Relaxed surfaces of K3NaFe2O8 (P-3m1)

Miller indices refer to the conventional cell with roughly a = 5.8 Å, c = 7.5 Å. A slab's termination, or an adsorbate's site, needn't be the most stable one. Unless it was free, the lattice is the bulk crystal's, which may come from another functional.

A (11-20) slab (8 Fe, 12 K, 4 Na and 32 O atoms), relaxed in r2SCAN:
56
Lattice="7.4824 0 0 0 9.9953 0 0 0 26.871" pbc="T T F"
O 2.309 3.929 7.86
O 5.173 6.067 7.86
K 4.975 3.599 9.021
K 2.508 6.396 9.021
O 0.048 3.082 9.11
Fe 1.669 3.157 9.127
Fe 5.814 6.838 9.127
O 7.434 6.913 9.11
Na 3.741 0 9.21
O 2.276 1.622 9.219
O 5.206 8.374 9.219
K 0 0 9.571
O 2.21 3.969 10.478
O 5.273 6.026 10.478
O 5.194 1.052 10.588
O 2.289 8.944 10.588
O 7.4 1.598 12.014
K 2.537 1.659 12.012
Fe 5.791 1.732 11.965
O 5.303 3.298 11.999
K 0 4.998 12.005
Na 3.741 4.998 11.954
O 2.18 6.698 11.999
Fe 1.691 8.263 11.965
K 4.945 8.336 12.012
O 0.083 8.398 12.014
O 5.106 0.959 13.243
O 2.377 9.036 13.243
O 2.377 4.038 13.619
O 5.106 5.957 13.619
O 0.083 3.4 14.848
O 7.4 6.595 14.848
K 0 0 14.857
Na 3.741 0 14.908
O 2.18 1.7 14.863
Fe 1.691 3.265 14.897
K 4.945 3.339 14.85
K 2.537 6.657 14.85
Fe 5.791 6.73 14.897
O 5.303 8.295 14.863
O 2.289 3.946 16.274
O 5.194 6.049 16.274
O 5.272 1.029 16.384
O 2.21 8.967 16.384
K 0 4.998 17.291
O 5.206 3.376 17.643
O 2.276 6.62 17.643
Fe 5.814 1.84 17.735
Na 3.741 4.998 17.652
Fe 1.668 8.155 17.735
K 2.508 1.399 17.84
O 7.434 1.916 17.751
O 0.048 8.08 17.751
K 4.974 8.597 17.84
O 5.174 1.068 19.002
O 2.308 8.927 19.002

A (0001) slab (8 Fe, 12 K, 4 Na and 32 O atoms), relaxed in r2SCAN with the first 26 atoms held:
56
Lattice="5.7708 0 0 0 9.9953 0 0 0 30.5249" pbc="T T F"
K 2.885 1.666 12.717
K 0 6.664 12.717
O 0 1.799 12.997
O 1.327 4.098 12.997
O 4.443 4.098 12.997
O 2.885 6.797 12.997
O 1.558 9.096 12.997
O 4.213 9.096 12.997
Fe 0 3.332 13.596
Fe 2.885 8.329 13.596
O 0 3.332 15.209
O 2.885 8.329 15.209
K 0 0 15.262
O 2.885 1.666 15.316
K 2.885 4.998 15.262
O 0 6.664 15.316
Fe 2.885 1.666 16.929
Fe 0 6.664 16.929
O 1.558 0.9 17.528
O 4.213 0.9 17.528
O 2.885 3.199 17.528
O 1.327 5.897 17.528
O 4.443 5.897 17.528
O 0 8.196 17.528
K 0 3.332 17.808
K 2.885 8.329 17.808
O 2.885 1.326 7.836
O 0 7.044 7.904
K 0 9.836 8.049
Fe 2.885 1.546 9.434
Fe 0 6.735 9.483
O 2.885 3.107 9.924
O 1.322 5.923 10.018
O 4.449 5.923 10.018
O 1.551 0.819 10.083
O 4.219 0.819 10.083
K 0 3.406 10.221
O 0 8.2 10.259
K 2.885 8.238 10.397
Na 2.885 4.971 11.434
Na 0 0.014 11.598
Na 2.885 4.984 18.927
Na 0 0.027 19.091
K 0 6.755 20.128
K 2.885 1.592 20.305
O 2.885 6.794 20.266
O 1.334 4.179 20.442
O 4.437 4.179 20.442
O 1.564 9.07 20.507
O 4.207 9.07 20.507
O 0 1.891 20.601
Fe 2.885 8.259 21.042
Fe 0 3.453 21.091
K 2.885 5.157 22.476
O 2.885 7.949 22.621
O 0 3.673 22.689

A (01-12) slab (8 Fe, 12 K, 4 Na and 32 O atoms), relaxed in r2SCAN with the first 28 atoms held:
56
Lattice="5.7708 0 0 0 12.4857 0 0 0 28.452" pbc="T T F"
O 2.885 6.7 11.687
K 2.885 10.861 11.689
O 0 10.8 11.993
O 1.327 3.363 12.086
O 4.443 3.363 12.086
Fe 0 4.336 12.066
Na 2.885 1.759 12.729
K 0 8.002 12.729
O 1.327 0.154 13.371
O 4.443 0.154 13.371
Fe 0 11.668 13.391
O 0 5.204 13.464
K 2.885 5.142 13.768
O 2.885 9.303 13.77
K 0 2.376 14.684
O 0 10.701 14.682
O 2.885 2.315 14.988
O 1.558 7.364 15.081
O 4.213 7.364 15.081
Fe 2.885 8.337 15.061
Na 0 5.76 15.724
K 2.885 12.002 15.724
Fe 2.885 3.183 16.386
O 1.558 4.155 16.366
O 4.213 4.155 16.366
O 2.885 9.204 16.459
O 0 0.818 16.765
K 0 9.143 16.763
O 2.885 1.513 7.987
K 0 6.937 8.771
O 2.885 6.611 9.026
Fe 2.885 0.417 9.163
O 1.542 11.967 9.231
O 4.228 11.967 9.231
Na 0 10.354 9.718
K 2.885 3.978 9.926
Fe 2.885 7.608 10.339
O 1.533 8.549 10.298
O 4.237 8.549 10.298
O 2.885 1.283 10.591
O 0 5.233 10.714
K 0 1.108 10.754
O 2.885 2.286 17.738
K 2.885 6.411 17.698
O 0 6.236 17.861
Fe 0 12.396 18.113
O 1.352 11.455 18.154
O 4.419 11.455 18.154
K 0 3.541 18.526
Na 2.885 9.651 18.734
O 1.343 8.037 19.221
O 4.428 8.037 19.221
Fe 0 7.101 19.289
O 0 0.907 19.427
K 2.885 0.581 19.681
O 0 6.005 20.465

A (01-11) slab (12 Fe, 18 K, 6 Na and 48 O atoms), relaxed in r2SCAN with the first 34 atoms held:
84
Lattice="9.4493 0 0 3.5243 10.9903 0 0 0 28.085" pbc="T T F"
K 8.072 3.472 11.936
K 9.834 8.967 11.936
K 4.417 1.614 11.993
K 2.401 5.29 11.965
K 6.179 7.109 11.993
K 4.163 10.786 11.965
O 7.342 0.676 12.202
O 9.104 6.171 12.202
O 10.13 2.812 13.38
O 11.893 8.307 13.38
Fe 7.006 0.783 13.809
Fe 8.768 6.279 13.809
O 2.433 0.856 13.971
O 3.243 3.384 13.971
Na 5.363 4.34 14.042
O 4.195 6.351 13.971
O 5.005 8.879 13.971
Na 7.125 9.836 14.042
O 6.532 2.33 14.114
O 7.483 5.297 14.114
O 8.294 7.825 14.114
O 9.245 10.792 14.114
Fe 1.958 2.402 14.275
Fe 3.72 7.897 14.275
O 8.283 0.374 14.705
O 10.045 5.869 14.705
O 1.622 2.51 15.883
O 3.384 8.005 15.883
K 4.548 1.572 16.092
K 8.326 3.39 16.12
K 2.654 5.209 16.149
K 6.31 7.067 16.092
K 10.088 8.886 16.12
K 4.417 10.704 16.149
K 2.24 5.186 7.974
O 3.308 8.046 7.96
K 4.061 10.932 7.969
O 1.474 2.538 8.069
K 5.797 7.235 8.453
O 4.506 4.828 8.999
O 6.153 9.939 8.998
Fe 2.834 8.19 9.53
Fe 1.06 2.657 9.647
O 11.052 7.141 9.82
O 11.833 9.742 9.82
Na 7.108 0.754 9.913
O 9.215 1.668 9.92
O 6.037 2.764 9.904
O 8.604 10.716 9.91
O 10.114 4.232 9.956
O 6.905 5.298 9.979
Na 8.98 6.199 9.984
O 7.83 8.155 9.977
Fe 5.589 4.311 10.098
Fe 7.332 9.724 10.097
O 4.096 7.811 10.484
O 2.269 2.212 10.621
O 5.036 4.478 11.643
O 6.789 9.904 11.644
O 5.699 4.271 16.441
O 7.452 9.698 16.442
O 6.695 0.971 17.463
O 8.392 6.363 17.602
Fe 5.156 4.451 17.988
Fe 6.899 9.864 17.987
O 4.658 6.02 18.108
Na 3.509 7.976 18.1
O 5.583 8.877 18.106
O 11.823 9.941 18.13
O 2.926 0.421 18.181
O 9.198 1.515 18.166
Na 1.856 2.432 18.172
O 3.885 3.459 18.176
O 10.104 4.432 18.265
O 10.885 7.034 18.265
Fe 7.903 0.527 18.438
Fe 9.655 5.984 18.556
O 6.336 4.236 19.087
O 7.983 9.348 19.086
K 6.692 6.94 19.632
O 7.489 0.646 20.017
K 8.427 3.242 20.116
O 9.18 6.129 20.126
K 10.248 8.988 20.112
